Relaxed point defects in Sr2CdWO6 (P21/c)

Each is one defect in a periodic cell, named by the atoms that it adds and removes. Nearby atoms may have rearranged, and its site needn't be the most stable one. Unless it was free, the lattice is the bulk crystal's, which may come from another functional.

One O vacancy (Cd8O47Sr16W8, charge +2), loosely relaxed in r2SCAN:
79
Lattice="-11.4702 0 -0.0024 -5.7317 5.8525 8.1369 5.7317 5.8525 -8.1369" pbc="T T T"
Sr 2.796 5.567 -6.096
Sr -2.931 5.597 -6.019
O -6.217 5.999 -5.888
O -0.453 6.055 -5.91
O -4.698 4.249 -4.439
O 1.015 4.239 -4.445
O -4.191 6.905 -4.288
O 1.573 6.901 -4.333
W -0.006 5.836 -4.059
Cd -2.821 8.742 -4.09
Cd -8.626 2.922 -4.025
W -5.757 5.812 -4.048
Cd -8.62 8.743 -4.042
O -1.579 4.782 -3.767
O -7.308 4.726 -3.722
O -6.769 7.424 -3.684
O -1.008 7.405 -3.612
Sr -5.568 3.026 -2.238
O -5.347 5.603 -2.168
O 0.49 5.573 -2.185
Sr -0.115 3.078 -2.146
Sr -8.567 6.186 -2.094
Sr -2.839 6.098 -2.026
Sr -5.754 9.025 -1.999
Sr -0.076 9.094 -2.012
O -3.157 2.75 -1.909
O -3.292 8.659 -1.869
O -9.104 2.566 -1.762
O -9.089 8.714 -1.845
O -7.509 10.392 -0.428
O -6.895 2.008 -0.334
O -1.778 4.513 -0.306
O -7.09 7.651 -0.342
O -1.288 7.717 -0.306
O -1.796 10.367 -0.339
O -1.252 1.881 -0.226
O -8.667 4.616 -0.155
Cd 0.026 5.924 -0.076
Cd -11.47 0.039 0.026
W -8.505 2.797 0.029
W -2.843 2.926 -0.02
Cd -5.681 5.872 -0.021
W -8.587 8.828 0.009
W -2.852 8.79 -0.005
Cd -5.715 11.687 0.011
O -4.448 3.971 0.161
O -3.88 1.319 0.291
O -3.883 7.185 0.326
O -4.414 9.867 0.292
O -9.699 7.33 0.417
O -10.08 10.005 0.371
O -9.837 1.661 0.615
O -8.014 3.092 1.849
O -8.047 8.986 1.831
O -2.55 3.075 1.87
O -2.441 8.905 1.864
Sr -5.55 2.696 2.05
Sr -2.826 5.645 2.016
Sr -11.443 8.544 1.979
Sr -5.62 8.486 2.003
Sr -8.58 5.696 2.124
O -11.795 5.898 2.113
O -6.12 5.89 2.147
Sr -11.595 2.695 2.214
O -10.302 4.305 3.659
O -4.164 6.925 3.731
O -4.648 4.272 3.788
O -9.95 7.02 3.766
W -11.421 5.828 4.021
W -5.719 5.836 4.042
Cd -8.558 8.789 3.998
O -12.925 4.65 4.27
O -12.584 7.33 4.325
O -6.784 7.416 4.279
O -7.267 4.758 4.367
O -11.017 5.724 5.886
O -5.323 5.799 5.924
Sr -14.308 5.921 5.903
Sr -8.54 6.059 6.11

One O vacancy (Cd8O47Sr16W8, charge +1, atomic moments summing to 0.5 μB), loosely relaxed in r2SCAN:
79
Lattice="-11.4702 0 -0.0024 -5.7317 5.8525 8.1369 5.7317 5.8525 -8.1369" pbc="T T T"
Sr -2.938 5.575 -6.073
Sr 2.815 5.553 -6.1
O -6.205 5.993 -5.917
O -0.486 6.053 -5.947
O 1.021 4.272 -4.464
O -4.704 4.252 -4.442
O -4.194 6.932 -4.367
O 1.558 6.93 -4.4
W -5.747 5.835 -4.064
W -0.01 5.859 -4.083
Cd -8.6 8.762 -4.056
Cd -8.615 2.931 -4.035
O -1.574 4.781 -3.78
O -7.305 4.752 -3.747
O -6.77 7.425 -3.689
O -1.038 7.451 -3.719
Sr -5.605 3.105 -2.158
O -5.279 5.647 -2.207
O 0.434 5.701 -2.223
Sr -0.171 3.16 -2.117
Sr -8.585 6.14 -2.088
Sr -2.809 6.118 -2.039
Sr -5.756 9.029 -2.01
Sr -0.074 9.018 -2.005
O -3.194 2.735 -1.885
O -9.093 8.649 -1.854
O -3.292 8.644 -1.868
O -9.184 2.842 -1.765
O -6.98 1.884 -0.351
O -7.544 10.376 -0.404
O -1.864 4.526 -0.343
O -7.789 4.612 -0.3
O -1.302 7.626 -0.295
O -7.066 7.678 -0.342
O -1.781 10.322 -0.347
O -1.255 1.879 -0.239
Cd -11.459 0.021 0.009
W -8.466 2.876 -0.023
W -2.858 2.914 0.008
Cd -11.381 5.699 0.047
Cd -5.755 5.815 -0.035
W -2.835 8.738 0.001
W -8.592 8.792 -0.008
Cd -5.696 11.648 0.014
O -4.476 3.944 0.23
O -3.881 1.312 0.336
O -3.925 7.179 0.324
O -4.392 9.845 0.312
O -10.112 9.936 0.344
O -9.675 7.261 0.413
O -9.703 1.526 0.47
O -8.185 3.178 1.831
O -8.076 8.94 1.839
O -2.46 3.094 1.871
O -2.423 8.879 1.868
Sr -2.922 5.623 2.014
Sr -11.428 8.527 1.974
Sr -5.638 8.485 2
Sr -11.477 2.659 2.089
Sr -5.633 2.69 2.079
Sr -8.588 5.697 2.098
O -6.118 5.948 2.182
O -11.967 6.041 2.229
O -10.386 4.324 3.649
O -4.657 4.271 3.739
O -4.169 6.944 3.786
O -9.974 7.014 3.768
Cd -8.583 8.782 4.016
Cd -8.608 2.923 4.052
W -5.72 5.834 4.066
W -11.474 5.851 4.065
O -12.976 4.699 4.39
O -7.274 4.752 4.362
O -6.796 7.404 4.352
O -12.596 7.38 4.515
O -10.988 5.709 5.931
O -5.302 5.726 5.935
Sr -14.307 6.026 6.004
Sr -8.54 6.053 6.112

One W vacancy (Cd8O48Sr16W7, charge -6), relaxed in r2SCAN:
79
Lattice="-11.4702 0 -0.0024 -5.7317 5.8525 8.1369 5.7317 5.8525 -8.1369" pbc="T T T"
O -5.91 5.691 -6.232
Sr -3.281 5.52 -5.857
O -0.695 6.006 -5.875
Sr 3.217 5.729 -5.758
O 1.014 4.303 -4.571
O 1.44 7.013 -4.539
O -4.023 7.233 -4.328
O -4.305 4.201 -4.051
W 0 5.852 -4.069
O -7.166 7.503 -4.091
O -7.449 4.472 -3.813
O -1.44 4.693 -3.598
O -1.013 7.402 -3.568
Sr -5.655 8.425 -2.501
Sr -3.215 5.977 -2.38
O 0.695 5.699 -2.263
Sr -8.189 6.184 -2.283
Sr -5.819 3.596 -2.195
Sr -0.064 3.296 -1.916
O -5.559 6.013 -1.909
O -8.987 8.847 -1.892
Sr -0.026 8.943 -1.923
O -9.183 2.597 -1.814
O -3.443 2.626 -1.777
O -3.331 8.616 -1.84
O -7.679 4.521 -0.48
O -1.853 4.52 -0.512
O -1.727 10.252 -0.507
O -1.323 1.818 -0.364
O -6.983 1.904 -0.355
O -1.406 7.562 -0.31
O -6.89 8.012 -0.325
Cd -11.383 5.927 -0.082
O -7.817 10.543 -0.07
W -8.602 2.925 -0.003
W -2.866 2.924 -0.002
W -8.601 8.779 -0.002
W -2.865 8.779 -0.001
O -9.384 7.015 0.066
Cd -5.819 11.63 0.079
Cd -5.813 5.886 0.158
O -10.313 9.546 0.318
O -4.325 9.995 0.307
O -10.219 3.949 0.35
O -4.409 4.031 0.361
O -9.525 1.331 0.476
O -3.881 1.33 0.51
O -4.002 7.305 0.504
O -2.291 3.222 1.775
O -8.019 3.255 1.808
Sr -2.673 5.728 1.843
O -2.4 8.944 1.837
Sr -5.668 2.555 1.915
Sr -5.705 8.613 1.921
O -8.214 8.71 1.887
Sr -8.852 5.621 1.995
Sr -11.382 2.257 2.188
O -11.679 6.261 2.181
O -6.407 6.093 2.269
Sr -11.545 9.131 2.496
O -4.827 4.25 3.548
O -10.566 4.225 3.613
O -4.176 6.884 3.589
Cd -8.46 3.008 4.038
Cd -2.966 3.085 3.98
O -9.749 6.699 4.042
O -13.185 5.004 4.091
W -11.467 5.852 4.066
W -5.731 5.854 4.067
Cd -3.003 8.697 4.096
Cd -8.498 8.62 4.156
O -7.285 4.823 4.543
O -12.367 7.479 4.52
O -6.634 7.459 4.583
O -5.056 5.612 5.864
O -11.256 5.442 5.952
Sr -14.082 6.083 6.139
Sr -8.792 5.973 6.292
Cd -5.65 5.819 7.976

One W vacancy (Cd8O48Sr16W7, charge -5, atomic moments summing to 0.9 μB), relaxed in r2SCAN:
79
Lattice="-11.4702 0 -0.0024 -5.7317 5.8525 8.1369 5.7317 5.8525 -8.1369" pbc="T T T"
O -5.909 5.689 -6.216
Sr -3.251 5.529 -5.879
O -0.677 6.001 -5.878
Sr 3.189 5.714 -5.803
O 1.028 4.309 -4.559
O 1.45 7.015 -4.528
O -4.041 7.225 -4.316
W 0 5.853 -4.07
O -7.154 7.487 -4.094
O -4.313 4.213 -4.047
O -7.431 4.481 -3.824
O -1.45 4.691 -3.612
O -1.029 7.397 -3.581
Sr -5.658 8.452 -2.465
O 0.676 5.705 -2.261
Sr -3.189 5.99 -2.337
Sr -8.222 6.173 -2.259
Sr -5.824 3.577 -2.169
Sr -0.059 3.287 -1.918
O -5.56 6.017 -1.925
O -8.968 8.826 -1.904
Sr -0.029 8.949 -1.936
O -9.161 2.622 -1.825
O -3.42 2.653 -1.796
O -3.325 8.632 -1.848
O -7.668 4.524 -0.46
O -1.844 4.515 -0.488
O -1.727 10.255 -0.485
O -1.324 1.819 -0.351
O -6.987 1.904 -0.351
O -1.409 7.564 -0.314
O -6.894 8 -0.302
Cd -11.387 5.927 -0.075
O -7.811 10.534 -0.076
W -8.601 2.926 -0.002
W -2.866 2.925 -0.001
W -8.602 8.779 -0.002
W -2.865 8.779 -0.001
O -9.392 7.024 0.073
Cd -5.816 11.629 0.071
Cd -5.812 5.888 0.154
O -10.216 3.949 0.345
O -4.408 4.032 0.347
O -10.31 9.558 0.297
O -4.322 9.993 0.311
O -9.534 1.328 0.455
O -3.889 1.336 0.486
O -4.004 7.302 0.482
O -8.041 3.229 1.82
O -2.312 3.196 1.795
O -2.405 8.927 1.846
Sr -5.673 2.566 1.916
Sr -2.683 5.73 1.852
Sr -5.702 8.608 1.934
O -8.234 8.73 1.898
Sr -8.844 5.62 1.997
Sr -11.375 2.277 2.162
O -11.684 6.252 2.183
O -6.401 6.083 2.268
Sr -11.542 9.106 2.463
O -10.555 4.224 3.623
O -4.821 4.247 3.558
O -4.177 6.888 3.591
Cd -8.469 3.01 4.044
Cd -2.97 3.078 3.981
O -9.76 6.723 4.036
O -13.174 4.98 4.096
W -11.468 5.852 4.066
W -5.731 5.852 4.067
Cd -2.994 8.695 4.091
Cd -8.491 8.624 4.155
O -7.285 4.819 4.542
O -12.379 7.481 4.51
O -6.639 7.459 4.574
O -11.251 5.454 5.949
O -5.062 5.622 5.866
Sr -14.089 6.083 6.135
Sr -8.782 5.971 6.283
Cd -5.651 5.817 7.98

One interstitial O atom (Cd8O49Sr16W8, charge -2), loosely relaxed in r2SCAN:
81
Lattice="-11.4702 0 -0.0024 -5.7317 5.8525 8.1369 5.7317 5.8525 -8.1369" pbc="T T T"
Sr 2.923 5.661 -6.114
Sr -2.989 5.505 -6.01
O -0.509 5.901 -5.926
O -6.08 6.109 -5.919
O 0.978 4.217 -4.394
O -4.736 4.252 -4.439
O 1.53 6.869 -4.398
Cd 2.868 2.946 -4.096
W -0.048 5.8 -4.065
O -4.131 6.866 -4.086
Cd -2.886 2.904 -4.016
W -5.722 5.871 -4.029
Cd 2.823 8.743 -4.035
O -7.321 4.822 -3.869
O -1.646 4.773 -3.764
O -1.047 7.419 -3.725
O -6.777 7.46 -3.701
O -5.364 5.651 -2.155
O 0.385 5.674 -2.205
Sr -5.747 9.008 -2.057
Sr -6.006 3.223 -1.976
Sr -8.607 5.933 -2.034
Sr -2.868 6.119 -2.025
Sr -0.128 9.006 -2.045
Sr 0.176 3.077 -1.943
O -8.776 3.169 -1.912
O -9.147 8.57 -1.853
O -3.266 8.688 -1.874
O -3.482 2.748 -1.847
O -9.927 1.59 -0.526
O -1.411 1.79 -0.357
O -1.839 4.459 -0.366
O -7.522 4.584 -0.392
O -7.606 10.349 -0.409
O -7.066 7.712 -0.326
O -1.325 7.689 -0.3
O -1.795 10.385 -0.343
O -7.128 1.79 -0.249
Cd -11.388 0.047 0.002
W -2.914 2.907 -0.041
Cd -0.042 5.846 0
W -8.629 8.773 -0.029
W -2.873 8.804 -0.022
Cd -5.787 11.69 -0.002
Cd -5.781 5.827 0.071
W -8.608 2.953 0.168
O -4.419 4.037 0.346
O -4.434 9.873 0.292
O -3.968 1.313 0.368
O -10.107 4.15 0.396
O -9.733 7.239 0.363
O -3.909 7.22 0.367
O -10.145 9.894 0.39
O -9.246 1.915 1.687
O -7.659 3.623 1.782
O -2.496 3 1.862
O -8.15 8.823 1.864
O -2.402 8.979 1.854
Sr -5.574 2.575 2.009
Sr -11.493 2.778 2.011
Sr -8.581 5.775 1.986
Sr -11.43 8.501 2.031
Sr -5.695 8.579 2.02
Sr -2.997 5.555 2.076
O -11.992 5.957 2.212
O -6.135 6.171 2.266
O -4.704 4.274 3.619
Cd -8.548 2.873 3.724
O -10.415 4.264 3.719
O -9.939 6.93 3.739
O -4.156 6.945 3.865
W -11.479 5.821 4.06
W -5.753 5.838 4.115
O -13.026 4.719 4.375
O -7.294 4.765 4.401
O -12.509 7.41 4.423
O -6.792 7.407 4.575
O -5.231 5.541 5.906
O -11.041 5.674 5.929
Sr -8.586 6.069 6.102
Sr -14.271 6.23 6.058

One interstitial O atom (Cd8O49Sr16W8, charge -1, atomic moments summing to 0.9 μB), loosely relaxed in r2SCAN:
81
Lattice="-11.4702 0 -0.0024 -5.7317 5.8525 8.1369 5.7317 5.8525 -8.1369" pbc="T T T"
Sr 2.916 5.659 -6.109
Sr -2.965 5.464 -5.99
O -0.5 5.916 -5.926
O -6.066 6.114 -5.926
O 0.993 4.227 -4.403
O -4.73 4.251 -4.43
O 1.542 6.879 -4.391
W -0.032 5.806 -4.066
O -4.112 6.869 -4.13
Cd -2.878 2.899 -4.02
W -5.717 5.877 -4.036
Cd 2.828 8.752 -4.033
O -7.311 4.819 -3.863
O -1.623 4.763 -3.758
O -1.048 7.422 -3.739
O -6.768 7.462 -3.708
O -5.353 5.666 -2.165
O 0.397 5.684 -2.206
Sr -5.932 3.21 -1.999
Sr -8.593 5.987 -2.047
Sr -2.859 6.114 -2.025
Sr -5.755 9.011 -2.04
Sr -0.12 8.999 -2.048
O -3.451 2.741 -1.85
Sr 0.103 3.099 -1.945
O -8.846 3.16 -1.906
O -9.141 8.582 -1.851
O -3.271 8.68 -1.88
O -9.92 1.579 -0.453
O -1.821 4.446 -0.373
O -7.507 4.567 -0.38
O -7.593 10.342 -0.398
O -7.129 1.808 -0.279
O -1.401 1.785 -0.331
O -7.077 7.691 -0.332
O -1.327 7.688 -0.302
O -1.808 10.378 -0.346
Cd -11.433 0.009 -0.003
W -2.913 2.905 -0.032
Cd -0.041 5.856 0
W -8.627 8.771 -0.023
W -2.878 8.797 -0.021
Cd -5.787 11.696 0.001
W -8.601 2.988 0.074
Cd -5.758 5.848 0.057
O -4.426 4.032 0.325
O -4.44 9.864 0.28
O -3.969 1.319 0.373
O -10.103 4.148 0.398
O -9.733 7.241 0.368
O -3.911 7.213 0.365
O -10.134 9.902 0.395
O -9.207 1.922 1.603
O -7.753 3.552 1.799
O -2.505 3.02 1.865
O -8.14 8.818 1.867
O -2.412 8.975 1.85
Sr -5.57 2.583 2.022
Sr -11.521 2.798 2.019
Sr -8.61 5.785 2.015
Sr -11.436 8.506 2.028
Sr -5.685 8.563 2.026
Sr -2.988 5.567 2.074
O -11.988 5.96 2.215
O -6.154 6.133 2.258
O -4.701 4.277 3.632
O -10.41 4.271 3.712
O -9.955 6.946 3.75
Cd -8.566 2.898 3.836
O -4.165 6.949 3.853
Cd -2.862 8.799 4.038
W -11.484 5.829 4.063
W -5.75 5.84 4.111
O -13.025 4.716 4.377
O -7.292 4.759 4.402
O -12.533 7.405 4.438
O -6.794 7.404 4.563
O -5.238 5.562 5.915
O -11.047 5.679 5.929
Sr -8.59 6.065 6.102
Sr -14.271 6.186 6.058

One interstitial Sr atom (Cd8O48Sr17W8, charge +2), loosely relaxed in r2SCAN:
81
Lattice="-11.4702 0 -0.0024 -5.7317 5.8525 8.1369 5.7317 5.8525 -8.1369" pbc="T T T"
Sr 2.765 5.621 -6.074
Sr -2.917 5.705 -6.055
O -6.264 5.934 -5.896
O -0.443 5.958 -5.913
O -4.78 4.213 -4.415
O 1.069 4.317 -4.368
O 1.523 6.984 -4.364
O -4.241 6.885 -4.312
Cd -8.584 2.93 -4.075
Cd -8.591 8.759 -4.078
Cd -2.926 3.097 -3.959
W -5.793 5.804 -4.039
W -0.001 5.891 -4.049
O -7.334 4.731 -3.669
O -1.544 4.804 -3.674
O -6.836 7.39 -3.681
O -1.08 7.459 -3.743
O -5.331 5.669 -2.177
O 0.465 5.793 -2.178
Sr -2.898 6.175 -2.08
Sr -5.798 3.155 -2.023
Sr -0.096 3.175 -2.049
Sr -8.566 6.066 -1.964
Sr -0.024 8.933 -2.042
Sr -5.756 8.961 -2.006
O -3.394 2.625 -1.883
O -9.054 2.766 -1.905
O -3.263 8.714 -1.916
O -9.037 8.588 -1.818
O -7.089 1.808 -0.359
O -1.98 4.494 -0.449
O -7.511 10.325 -0.417
O -1.782 10.358 -0.416
O -1.39 1.806 -0.302
O -1.268 7.734 -0.28
W -8.684 2.782 -0.071
O -7.775 4.488 -0.119
Cd -0.196 5.813 -0.092
O -7.05 7.673 -0.122
Cd -5.742 0.018 -0.003
W -2.946 2.88 -0.012
Cd -5.731 5.815 -0.029
W -2.839 8.814 -0.045
W -8.622 8.854 -0.01
Cd -0.064 11.674 0.031
O -10.425 3.726 0.146
O -9.653 1.153 0.212
O -4.543 3.927 0.235
O -3.879 7.238 0.202
O -4.379 9.938 0.235
O -10.154 9.86 0.337
O -3.981 1.338 0.432
O -9.601 7.206 0.511
O -8.388 2.802 1.848
O -2.478 3.114 1.836
O -2.496 8.928 1.846
Sr -9.607 4.949 1.878
O -8.093 9.124 1.917
Sr -11.597 2.497 2.037
Sr -5.799 2.706 2.029
Sr -2.977 5.619 1.977
Sr -11.451 8.46 2.015
Sr -5.482 8.757 1.991
O -11.91 5.86 2.17
O -5.603 6.076 2.165
Sr -7.788 6.847 2.232
O -9.882 6.77 3.671
O -10.622 4.092 3.818
O -4.729 4.154 3.819
O -7.318 4.913 3.98
O -3.997 6.839 3.991
Cd -8.619 2.949 4.061
W -11.554 5.823 4.137
W -5.58 5.811 4.095
O -6.675 7.47 4.283
O -13.116 4.8 4.398
O -12.464 7.445 4.356
O -5.403 5.625 5.945
O -11.024 5.711 5.922
Sr -8.524 6.037 5.99
Sr -14.358 6.052 6.132

One interstitial Sr atom (Cd8O48Sr17W8, charge +1, atomic moments summing to 0.9 μB), loosely relaxed in r2SCAN:
81
Lattice="-11.4702 0 -0.0024 -5.7317 5.8525 8.1369 5.7317 5.8525 -8.1369" pbc="T T T"
Sr 2.772 5.619 -6.069
Sr -2.922 5.724 -6.079
O -6.253 5.911 -5.905
O -0.456 5.941 -5.918
O -4.775 4.205 -4.421
O 1.077 4.316 -4.383
O 1.512 6.988 -4.391
O -4.236 6.873 -4.303
Cd -8.576 2.939 -4.085
W -0.001 5.891 -4.055
Cd -8.589 8.753 -4.085
Cd -2.927 3.063 -3.971
W -5.784 5.793 -4.037
O -7.336 4.739 -3.685
O -1.538 4.784 -3.679
O -6.828 7.386 -3.687
O -1.083 7.446 -3.723
O -5.321 5.646 -2.179
O 0.473 5.785 -2.19
Sr -0.068 3.172 -2.059
Sr -2.887 6.154 -2.082
Sr -5.819 3.141 -1.999
Sr -0.011 8.939 -2.046
Sr -5.777 8.971 -2.009
O -3.408 2.643 -1.876
O -8.988 2.932 -1.906
Sr -8.561 6.006 -1.921
O -3.291 8.7 -1.913
O -9.037 8.542 -1.836
O -1.97 4.493 -0.456
O -7.548 10.341 -0.434
O -1.785 10.346 -0.444
O -1.388 1.792 -0.335
O -7.019 1.858 -0.293
O -1.28 7.717 -0.305
Cd -0.172 5.805 -0.089
O -7.041 7.693 -0.132
Cd -5.749 0.035 -0.009
W -8.709 2.814 -0.036
W -2.933 2.879 -0.011
O -7.742 4.577 0.012
Cd -5.741 5.799 -0.031
W -2.844 8.804 -0.047
W -8.635 8.851 -0.031
Cd -0.068 11.665 0.016
O -9.676 1.145 0.184
O -10.508 3.741 0.151
O -3.885 7.233 0.211
O -4.38 9.939 0.243
O -4.507 3.938 0.276
O -10.186 9.833 0.306
O -3.957 1.331 0.434
O -9.609 7.199 0.498
O -2.435 3.105 1.835
O -2.474 8.927 1.837
O -8.439 2.713 1.913
Sr -9.603 4.913 1.892
O -8.112 9.105 1.899
Sr -11.577 2.46 2.032
Sr -5.864 2.711 1.989
Sr -2.98 5.604 1.98
Sr -11.437 8.445 2.018
Sr -5.502 8.766 1.996
O -11.922 5.882 2.181
O -5.586 6.098 2.164
Sr -7.797 6.814 2.184
O -9.869 6.774 3.671
O -10.654 4.076 3.833
O -4.721 4.161 3.786
O -7.307 4.899 3.996
O -4.003 6.871 4.001
Cd -8.623 2.945 4.087
W -11.558 5.82 4.127
W -5.575 5.813 4.091
O -6.7 7.462 4.268
O -13.138 4.82 4.408
O -12.46 7.458 4.373
O -5.373 5.63 5.94
O -11.022 5.72 5.924
Sr -8.528 6.056 5.98
Sr -14.316 6.169 6.149

One interstitial Cd atom (Cd9O48Sr16W8, charge +2), loosely relaxed in r2SCAN:
81
Lattice="-11.4702 0 -0.0024 -5.7317 5.8525 8.1369 5.7317 5.8525 -8.1369" pbc="T T T"
Cd -0.035 5.85 -8.112
Sr -3.145 5.124 -6.222
Sr 2.871 5.633 -6.141
O -6.102 5.941 -6.003
O -0.721 6.209 -5.943
Cd -2.399 7.646 -5.398
O 1.018 4.355 -4.563
O -4.725 4.18 -4.46
O 1.472 6.978 -4.496
O -4.136 6.873 -4.415
W -5.739 5.805 -4.099
W -0.024 5.844 -4.114
O -1.57 4.74 -3.87
O -7.308 4.759 -3.848
O -6.773 7.39 -3.799
O -1.147 7.465 -3.585
O -5.269 5.676 -2.28
O 0.395 5.732 -2.289
Sr -8.589 6.062 -2.159
Sr -5.689 3.15 -2.097
Sr -2.811 6.062 -2.071
Sr -0.084 3.18 -2.039
Sr -5.951 8.985 -2.018
Sr -0.028 9.029 -2.002
O -9.155 2.712 -1.931
O -3.234 2.835 -1.884
O -9.031 8.564 -1.931
O -3.617 8.392 -1.682
O -7.463 4.458 -0.714
O -7.062 1.78 -0.522
O -1.879 10.285 -0.48
O -1.733 4.493 -0.39
O -7.086 7.553 -0.381
O -1.277 1.831 -0.292
O -1.393 7.655 -0.291
O -7.575 10.231 -0.303
W -8.521 2.986 -0.175
W -8.627 8.618 -0.079
W -2.812 2.965 -0.025
Cd -5.723 5.823 -0.019
Cd -0.014 5.821 -0.01
Cd 0.02 11.679 -0.034
W -2.916 8.75 0.102
O -10.074 4.009 0.235
O -4.333 4.099 0.237
O -9.689 7.077 0.223
O -10.195 9.736 0.24
O -3.911 1.4 0.302
O -4.399 9.936 0.445
O -9.447 1.423 0.617
O -3.99 7.237 0.58
O -7.752 3.471 1.595
O -2.435 3.087 1.845
O -8.23 8.632 1.817
O -2.35 8.958 1.898
Sr -11.413 2.659 1.96
Sr -5.399 2.789 1.973
Sr -8.641 5.691 2.05
Sr -11.436 8.451 2.004
Sr -5.727 8.491 2.019
Sr -2.87 5.624 2.07
O -11.889 5.975 2.219
O -6.152 5.977 2.243
O -10.386 4.254 3.55
O -4.631 4.308 3.755
O -9.906 6.921 3.838
O -4.141 6.965 3.763
Cd -14.311 2.911 4.033
W -11.459 5.837 4.085
W -5.673 5.89 4.081
Cd -8.579 8.728 4.059
Cd -2.857 8.776 4.054
O -12.978 4.708 4.399
O -6.721 7.471 4.423
O -7.242 4.835 4.478
O -12.512 7.369 4.451
Cd -8.788 3.431 4.685
O -10.935 5.56 5.913
O -5.216 5.755 5.965
Sr -14.246 6.055 6.094
Sr -8.517 6.237 6.167

One interstitial Cd atom (Cd9O48Sr16W8, charge +3, atomic moments summing to 0.9 μB), loosely relaxed in r2SCAN:
81
Lattice="-11.4702 0 -0.0024 -5.7317 5.8525 8.1369 5.7317 5.8525 -8.1369" pbc="T T T"
Cd -0.032 5.849 -8.125
Sr -3.146 5.073 -6.204
Sr 2.894 5.639 -6.162
O -6.065 5.952 -6.002
O -0.735 6.227 -5.959
Cd -2.471 7.648 -5.476
O 1.021 4.346 -4.545
O 1.468 6.97 -4.507
O -4.729 4.169 -4.449
O -4.112 6.861 -4.363
W -0.022 5.825 -4.165
W -5.738 5.791 -4.089
O -1.579 4.748 -3.908
O -7.311 4.753 -3.84
O -6.769 7.379 -3.806
O -1.187 7.53 -3.703
O -5.276 5.664 -2.272
O 0.305 5.832 -2.32
Sr -8.619 6.084 -2.18
Sr -5.661 3.124 -2.105
Sr -2.811 6.064 -2.082
Sr -0.114 3.191 -2.03
Sr -5.941 8.976 -2.017
Sr -0.016 9.026 -2.013
O -9.179 2.677 -1.93
O -3.216 2.842 -1.886
O -9.014 8.57 -1.934
O -3.607 8.403 -1.674
O -7.46 4.473 -0.718
O -7.103 1.769 -0.533
O -1.879 10.304 -0.457
O -1.735 4.495 -0.383
O -7.082 7.542 -0.376
O -1.278 1.832 -0.27
O -1.392 7.666 -0.299
O -7.569 10.219 -0.28
W -8.51 3.022 -0.225
W -8.626 8.608 -0.08
W -2.819 2.964 -0.022
Cd -5.696 5.838 -0.019
Cd -0.027 5.831 -0.009
Cd -0.011 11.648 -0.027
W -2.914 8.754 0.105
O -10.078 4.001 0.194
O -4.34 4.101 0.233
O -9.685 7.058 0.193
O -10.19 9.724 0.241
O -3.928 1.406 0.296
O -4.396 9.943 0.461
O -3.988 7.249 0.595
O -9.406 1.482 0.769
O -7.721 3.497 1.575
O -2.457 3.089 1.85
O -8.242 8.589 1.823
O -2.341 8.957 1.902
Sr -11.449 2.688 1.978
Sr -5.378 2.802 2.003
Sr -11.433 8.442 2.004
Sr -5.733 8.483 2.01
Sr -2.868 5.628 2.076
Sr -8.639 5.732 2.065
O -11.877 5.963 2.218
O -6.137 5.955 2.256
O -10.357 4.259 3.546
O -4.624 4.307 3.798
O -4.132 6.957 3.784
O -9.907 6.924 3.854
Cd -14.304 2.906 4.031
Cd -14.314 8.759 4.042
W -11.451 5.828 4.086
W -5.671 5.892 4.096
Cd -8.575 8.717 4.063
O -12.957 4.682 4.386
O -6.713 7.472 4.43
O -7.233 4.839 4.497
O -12.516 7.353 4.451
Cd -8.77 3.414 4.679
O -10.944 5.558 5.919
O -5.21 5.758 5.996
Sr -14.236 6.013 6.065
Sr -8.526 6.231 6.176

One interstitial Cd atom (Cd9O48Sr16W8, charge +1, atomic moments summing to 0.8 μB), loosely relaxed in r2SCAN:
81
Lattice="-11.4702 0 -0.0024 -5.7317 5.8525 8.1369 5.7317 5.8525 -8.1369" pbc="T T T"
Cd -0.029 5.847 -8.108
Sr -3.08 5.235 -6.243
Sr 2.864 5.581 -6.15
O -6.129 5.909 -6.018
O -0.713 6.237 -5.892
Cd -2.282 7.762 -5.082
O 1.074 4.308 -4.625
O -4.731 4.143 -4.453
O -4.099 6.734 -4.475
O 1.545 6.934 -4.494
W -5.726 5.792 -4.115
W 0.041 5.796 -4.07
O -7.302 4.747 -3.876
O -1.51 4.703 -3.825
O -6.717 7.415 -3.827
O -0.946 7.332 -3.396
O 0.571 5.531 -2.272
O -5.288 5.68 -2.282
Sr -8.517 6.059 -2.159
Sr -0.045 3.113 -2.05
Sr -5.726 3.16 -2.104
Sr -2.825 6.07 -2.087
Sr -6.006 9.004 -2
Sr -0.051 9.094 -1.992
O -9.121 2.725 -1.925
O -3.255 2.856 -1.881
O -9.033 8.573 -1.926
O -3.659 8.396 -1.691
O -7.445 4.456 -0.716
O -7.043 1.747 -0.528
O -1.901 10.296 -0.456
O -1.722 4.499 -0.421
O -7.11 7.557 -0.368
O -1.273 1.845 -0.286
O -1.415 7.653 -0.341
O -7.573 10.254 -0.327
W -8.509 2.949 -0.132
W -8.642 8.646 -0.065
W -2.804 2.99 -0.029
Cd -5.748 5.811 -0.018
Cd 0.001 5.822 -0.044
W -2.938 8.736 0.072
O -10.19 9.779 0.234
O -3.893 1.401 0.302
O -10.032 4.024 0.302
O -4.321 4.11 0.252
O -9.72 7.127 0.272
O -4.425 9.926 0.427
O -9.495 1.401 0.533
O -4.016 7.211 0.562
O -7.712 3.382 1.57
O -2.425 3.115 1.842
O -8.213 8.706 1.809
Sr -11.396 2.599 1.932
O -2.39 8.9 1.882
Sr -5.36 2.731 1.959
Sr -8.678 5.624 2.001
Sr -11.459 8.503 1.987
Sr -5.726 8.478 2.019
Sr -2.887 5.647 2.077
O -6.198 5.951 2.243
O -11.96 6.081 2.186
O -10.524 4.309 3.408
O -4.691 4.276 3.775
O -9.914 6.92 3.796
O -4.163 6.946 3.763
Cd -14.309 2.911 4.032
W -11.492 5.871 4.047
Cd -8.593 8.741 4.043
W -5.711 5.881 4.074
Cd -2.878 8.777 4.059
O -13.026 4.75 4.398
O -6.741 7.486 4.386
O -12.533 7.399 4.456
O -7.261 4.872 4.572
Cd -8.986 3.611 4.697
O -10.889 5.52 5.862
O -5.226 5.813 5.968
Sr -14.265 6.086 6.088
Sr -8.517 6.284 6.207
Cd -5.714 5.833 8.099
